Computed properties of CoNi7Si2 (I4/mmm)

This crystal was modelled from MnPt7Si2 (I4/mmm; itself a constructed crystal) by replacing Mn by Co, then replacing Pt by Ni.

How was it computed?
r2SCAN: meta-GGA DFT (VASP), gave the structure
PBEsol: plane-wave DFT (VASP), relaxed for itself
PBEsol+SOC: plane-wave DFT (VASP), at the r2SCAN geometry

Computing times, on virtual CPUs of a shared Intel Xeon server
Method | k-points | One run
r2SCAN (VASP) | 8×8×8 | not given
PBEsol (VASP) | 8×8×8 | not given
PBEsol+SOC (VASP) | 8×8×8 | not given
MS0 (VASP) | 8×8×8 | not given
PBEsol+DMFT (w2dynamics) | 10×10×10 | 12 min on 16 CPUs
One run is the wall time to compute the 10-atom cell from scratch, at fixed geometry with those k-points, plus any analysis of its bands, orbitals and charges, which differs between methods. DMFT's k-points and times are for primitive cells, which can have fewer atoms, and one run covers its bands and all the iterations of its loop.

In a related crystal, the formation energy and density of states at E_F still moved on a denser k-mesh. r2SCAN tends to overstate a metal's moments. The density of states is a broadened average over interpolated bands, and can be 20% or more from the value at the Fermi level itself. Bulk CoNi7Si2 was computed with parallel spins. At its relaxed geometry under PBEsol, one antiparallel start ends about 20 meV per magnetic atom lower, so the moment, gap and stability given are not the ground state's.

Where are the atoms?
The crystal is tetragonal (I4/mmm). Its primitive cell in POSCAR format:
CoNi7Si2
1.0
0 0 -3.5972
0 -3.5972 0
-8.9165 1.7986 -1.7986
Si Co Ni
2 1 7
Direct
0.3278 0.6722 0.3445
0.6722 0.3278 0.6555
0 0 0
0.5 0.5 0
0.75 0.75 0.5
0.25 0.25 0.5
0.5962 0.9038 0.8075
0.4038 0.0962 0.1925
0.0962 0.4038 0.8075
0.9038 0.5962 0.1925

What does the calculation predict?
Method | Formation energy (eV/atom) | Spin moment per atom (μB) | Volume per atom (Å³) | Density of states at E_F (states/eV per atom)
r2SCAN | −0.197 | 0.35 | 11.54 | 0.64
PBEsol | −0.226 | 0.31 | 11.41 | 0.86
PBEsol+SOC | n/a | 0.31 | n/a | 0.88

It has no band gap in r2SCAN. Dynamical mean-field theory (PBEsol+DMFT in w2dynamics; U = 7.3 eV and J = 0.88 eV on Co d; U = 8.5 eV and J = 0.93 eV on Ni d) describes the paramagnet at 600 K. Such results depend on U and J. The paramagnet is a metal whose quasiparticles are damped, so its mass enhancement is rough. It has a mass enhancement of 3.0 and unscreened d moments of up to 1.4 μB.

What is known of its stability?
At 0 K, the machine-learned potential MACE-MPA-0 finds no imaginary vibration in a supercell of 40 atoms.